Relaxed structures: Pm-3m ZrIr3(100) on Fm-3m MgSe(100)

1 cell of ZrIr3(100) on 1 of MgSe(100), with [001] along [011]; the film is strained by −2.2% and −2.2% in the plane and +1.9% along its normal. The learned potential PET-MAD placed the film on the substrate, for up to three pairs of terminations. DFT then relaxed up to 6 Å on each side of the interface, with the rest of the substrate held and the rest of the film rigid, and the same atoms of each slab alone.

The interface (9 Ir, 7 Mg, 7 Se and 3 Zr atoms), relaxed in r2SCAN+rVV10:
26
Lattice="3.8544 0 0 0 3.8544 0 0 0 43.2" pbc="T T F"
Se 1.933 1.92 7.242
Mg 0.005 3.851 7.455
Mg 1.928 1.928 9.978
Se 3.853 3.852 10.085
Mg 0 0 12.773
Se 1.927 1.927 12.773
Se 0 0 15.498
Mg 1.927 1.927 15.498
Mg 0 0 18.224
Se 1.927 1.927 18.224
Mg 1.934 1.907 20.965
Se 0.009 3.832 20.982
Se 1.958 1.868 23.706
Mg 0.037 3.786 23.694
Ir 0.052 1.84 25.638
Ir 1.978 3.766 25.638
Ir 1.984 1.833 27.574
Zr 0.056 3.761 27.643
Ir 0.057 1.834 29.617
Ir 1.983 3.76 29.617
Ir 1.984 1.833 31.641
Zr 0.056 3.761 31.604
Ir 0.061 1.831 33.639
Ir 1.986 3.76 33.638
Ir 1.988 1.831 35.578
Zr 0.061 3.76 35.65

The slab of Fm-3m MgSe(100) alone (7 Mg and 7 Se atoms), relaxed in r2SCAN+rVV10:
14
Lattice="3.8544 0 0 0 3.8544 0 0 0 30.24" pbc="T T F"
Se 1.933 1.92 6.862
Mg 0.005 3.851 7.076
Mg 1.928 1.928 9.599
Se 3.853 3.852 9.706
Mg 0 0 12.394
Se 1.927 1.927 12.394
Se 0 0 15.119
Mg 1.927 1.927 15.119
Mg 0 0 17.845
Se 1.927 1.927 17.845
Se 0.001 0.002 20.548
Mg 1.929 1.93 20.642
Mg 0.002 0.004 23.166
Se 1.929 1.93 23.404

The strained slab of Pm-3m ZrIr3(100) alone (9 Ir and 3 Zr atoms), relaxed in r2SCAN+rVV10:
12
Lattice="3.8544 0 0 0 3.8544 0 0 0 23.04" pbc="T T F"
Ir 0.912 1.029 6.484
Ir 2.838 2.955 6.484
Ir 2.838 1.029 8.457
Zr 0.911 2.956 8.462
Ir 0.911 1.029 10.465
Ir 2.838 2.956 10.465
Ir 2.838 1.029 12.487
Zr 0.91 2.957 12.45
Ir 0.915 1.027 14.485
Ir 2.841 2.956 14.484
Ir 2.842 1.026 16.424
Zr 0.915 2.956 16.496

The interface (9 Ir, 7 Mg, 7 Se and 3 Zr atoms), relaxed in r2SCAN+rVV10:
26
Lattice="3.8544 0 0 0 3.8544 0 0 0 43.2" pbc="T T F"
Se 1.933 1.92 7.021
Mg 0.005 3.851 7.234
Mg 1.928 1.928 9.758
Se 3.853 3.852 9.864
Mg 0 0 12.552
Se 1.927 1.927 12.552
Se 0 0 15.278
Mg 1.927 1.927 15.278
Mg 0 0 18.003
Se 1.927 1.927 18.003
Mg 1.925 1.929 20.667
Se 3.852 0.002 20.763
Se 1.923 1.932 23.365
Mg 3.85 0.005 23.758
Zr 1.923 1.933 26.006
Ir 3.85 0.005 26.524
Ir 1.923 0.005 28.311
Ir 3.85 1.933 28.311
Zr 1.923 1.933 30.334
Ir 3.85 0.005 30.389
Ir 1.923 0.006 32.368
Ir 3.849 1.933 32.367
Ir 3.849 0.006 34.39
Zr 1.923 1.935 34.354
Ir 1.924 0.006 36.294
Ir 3.851 1.931 36.294

The strained slab of Pm-3m ZrIr3(100) alone (9 Ir and 3 Zr atoms), relaxed in r2SCAN+rVV10:
12
Lattice="3.8544 0 0 0 3.8544 0 0 0 23.04" pbc="T T F"
Ir 3.852 0.003 6.61
Zr 1.925 1.929 6.584
Ir 1.925 0.002 8.549
Ir 3.852 1.93 8.549
Ir 3.852 0.003 10.567
Zr 1.925 1.93 10.565
Ir 1.925 0.003 12.569
Ir 3.852 1.93 12.568
Ir 3.852 0.003 14.591
Zr 1.925 1.932 14.554
Ir 1.926 0.003 16.494
Ir 3.853 1.928 16.495
